Relaxed point defects in SrZn2O3 (Immm)

Each is one defect in a periodic cell, named by the atoms that it adds and removes. Nearby atoms may have rearranged, and its site needn't be the most stable one. Unless it was free, the lattice is the bulk crystal's, which may come from another functional.

Li in place of one Zn atom (LiO27Sr9Zn17, charge +1), loosely relaxed in r2SCAN:
54
Lattice="4.9829 6.3914 5.2161 -4.9829 6.3914 5.2161 4.9829 -6.3914 5.2161" pbc="T T T"
Sr -0.003 0.022 0.058
Zn 1.704 -2.046 1.989
O 1.715 0.002 2.012
Zn -1.62 2.102 1.989
Zn 1.62 2.102 1.99
Li 0.001 0.232 2.977
O 0 2.136 3.244
O 3.375 -4.259 5.222
Sr 4.984 -2.127 5.222
O 3.246 0.062 5.235
Sr 4.985 2.137 5.235
Sr -1.719 2.269 5.199
Sr 1.719 2.271 5.198
O 0.002 4.307 5.244
O 3.336 4.255 5.222
Sr -1.663 6.407 5.231
Sr 1.669 6.409 5.232
O 0.002 1.923 7.086
Zn 3.318 0.01 7.179
Zn 6.648 0.009 7.179
Zn 0 4.348 7.186
Zn 3.28 4.347 7.206
O 3.269 6.394 7.228
Zn 0.001 8.47 7.21
O 3.338 -2.121 7.304
O 6.63 -2.123 7.304
O 3.375 2.241 7.343
O 6.594 2.241 7.343
O 0.001 6.408 7.373
O 4.983 0.013 8.337
O -1.649 8.591 8.325
O 1.649 8.591 8.327
O 1.713 0.035 8.415
O -1.605 4.214 8.362
O 1.606 4.215 8.363
Zn 1.668 -2.105 8.468
Zn 4.984 -2.118 8.476
Zn -1.653 2.13 8.454
Zn 1.656 2.131 8.453
Zn 4.984 2.069 8.511
O 4.983 4.369 8.494
Zn -1.713 6.414 8.499
Zn 1.716 6.414 8.5
O 4.982 5.463 9.567
O 1.609 2.129 10.438
O 1.65 10.648 10.438
O 4.983 2.13 10.467
Sr 3.228 4.091 10.503
Sr 6.738 4.09 10.503
O 1.738 6.454 10.452
O 4.984 4.432 12.448
Zn 4.982 6.382 12.572
O 3.269 6.426 13.631
Zn 3.316 4.287 13.685

Li in place of one Zn atom (LiO72Sr24Zn47, charge -1), relaxed in r2SCAN:
144
Lattice="-9.9658 8.5218 0 -9.9658 -8.5218 0 0 8.5218 10.4322" pbc="T T T"
O -11.623 -6.376 0
O -8.309 -6.376 0
Sr -13.282 -4.274 0.007
Sr -9.966 -4.275 0.009
Sr -6.649 -4.274 0.007
Sr -16.616 0.001 0.006
Sr -3.315 0.001 0.007
Sr -13.282 4.275 0.007
Sr -9.966 4.276 0.009
Sr -6.65 4.275 0.007
O -11.623 6.378 0.001
O -8.309 6.377 0
Sr -9.966 8.522 0.055
Zn -14.95 -2.13 1.963
Zn -11.625 -2.136 1.963
Zn -8.307 -2.136 1.963
Zn -4.982 -2.13 1.963
Zn -18.302 2.081 1.976
Zn -14.95 2.131 1.963
Zn -11.625 2.137 1.963
Zn -8.307 2.137 1.963
Zn -4.982 2.131 1.963
Zn -1.63 2.082 1.976
Zn -11.595 6.442 1.977
Zn -8.337 6.442 1.977
O -11.663 8.523 2.033
O -8.267 8.523 2.03
O -11.634 -4.256 2.059
O -8.298 -4.255 2.059
O -14.939 0.001 2.067
O -11.624 0 2.068
O -8.308 0 2.068
O -4.993 0.001 2.067
O -14.949 4.262 2.068
O -11.634 4.256 2.059
O -8.298 4.256 2.059
O -4.983 4.261 2.068
O -13.288 -2.129 3.148
O -9.966 -2.132 3.149
O -6.643 -2.129 3.148
O -16.606 2.136 3.147
O -13.287 2.13 3.148
O -9.966 2.132 3.149
O -6.643 2.13 3.148
O -3.325 2.136 3.147
O -13.29 6.387 3.147
O -6.641 6.387 3.147
Zn -9.966 -4.282 3.25
Zn -16.627 0.001 3.235
Zn -3.305 0.001 3.235
Zn -9.966 4.283 3.25
O -9.965 6.363 3.154
Li -9.969 8.525 3.242
O -9.965 10.682 3.154
Zn -13.285 0 3.255
Zn -9.966 0.001 3.255
Zn -6.646 0.001 3.255
Zn -16.618 4.253 3.251
Zn -13.279 4.27 3.251
Zn -6.652 4.27 3.251
Zn -3.314 4.253 3.251
O -9.966 -4.244 5.22
Sr -11.628 -2.143 5.216
Sr -8.304 -2.143 5.216
O -13.283 0 5.217
O -9.966 0.001 5.217
O -6.65 0.001 5.217
Sr -14.959 2.135 5.211
Sr -11.628 2.144 5.216
Sr -8.304 2.144 5.216
Sr -4.973 2.135 5.211
O -9.967 4.245 5.22
O -16.604 4.269 5.215
O -13.295 4.254 5.215
O -6.638 4.254 5.215
O -3.328 4.269 5.215
Sr -14.938 6.388 5.211
Sr -4.994 6.388 5.211
Sr -11.598 6.453 5.185
Sr -8.335 6.454 5.185
O -13.298 8.523 5.209
O -9.966 8.523 5.231
O -6.635 8.523 5.208
Sr -11.598 10.592 5.185
Sr -8.335 10.591 5.185
Zn -9.966 0 7.184
Zn -16.615 4.257 7.174
Zn -13.282 4.266 7.174
Zn -9.966 4.266 7.177
Zn -6.649 4.266 7.174
Zn -3.317 4.257 7.174
Zn -16.612 8.522 7.178
Zn -13.286 8.522 7.175
Zn -9.966 8.522 7.163
Zn -6.646 8.522 7.175
Zn -3.32 8.522 7.178
Zn -9.966 12.778 7.177
O -9.966 -2.128 7.286
O -13.288 2.13 7.287
O -9.966 2.129 7.286
O -6.645 2.13 7.287
O -16.61 6.393 7.287
O -13.287 6.395 7.282
O -9.966 6.375 7.297
O -6.645 6.395 7.281
O -3.322 6.393 7.287
O -13.287 10.65 7.282
O -6.645 10.65 7.281
O -9.966 10.67 7.297
O -11.627 0.001 8.367
O -8.304 0.001 8.367
O -14.948 4.261 8.357
O -11.63 4.26 8.365
O -8.301 4.26 8.365
O -4.983 4.262 8.357
O -14.947 8.522 8.359
O -11.625 8.522 8.361
O -8.306 8.522 8.361
O -4.985 8.522 8.359
O -11.63 12.785 8.366
O -8.301 12.785 8.365
Zn -11.623 2.129 8.473
Zn -8.308 2.129 8.473
Zn -18.274 6.394 8.473
Zn -14.948 6.391 8.467
Zn -11.626 6.39 8.466
Zn -8.306 6.39 8.466
Zn -4.984 6.391 8.467
Zn -1.658 6.394 8.473
Zn -14.948 10.654 8.467
Zn -11.626 10.655 8.467
Zn -8.306 10.655 8.466
Zn -4.984 10.654 8.467
O -14.948 6.392 10.43
O -11.627 6.399 10.43
O -8.305 6.399 10.43
O -4.984 6.392 10.43
Sr -13.29 8.522 10.431
Sr -9.965 8.522 10.423
Sr -6.642 8.522 10.431
O -11.627 10.646 10.43
O -8.305 10.646 10.43
O -14.948 10.653 10.43
O -4.984 10.653 10.43

One interstitial He atom (HeO12Sr4Zn8), relaxed in r2SCAN with the lattice free:
25
Lattice="-1.6942 2.1971 5.1612 -5.053 2.1703 -5.1408 -8.4348 -2.1601 5.1576" pbc="T T T"
Sr -5.039 2.164 -5.116
O -6.747 2.17 -2.94
Zn -5.051 2.168 -1.864
Sr -10.119 0.113 0.028
Sr -3.373 0.108 0.03
O -4.788 2.375 0.033
O -8.739 2.395 0.052
He -6.772 1.612 0.732
O -5.031 0.008 2.014
O -8.448 0.06 2.048
Zn -11.773 2.158 1.994
Zn -8.513 2.241 2.003
Zn -5.01 2.206 1.974
O -11.822 0.021 2.132
O -6.738 2.17 3.137
O -3.349 2.209 3.099
Zn -10.133 -0.029 3.214
Zn -6.711 0.008 3.161
O -10.144 2.184 3.215
Zn -3.408 0.022 3.287
Sr -8.42 1.73 5.126
O -10.021 -0.115 5.186
O -6.823 -0.102 5.16
Zn -10.136 -0.001 7.139
O -8.438 0.088 8.197
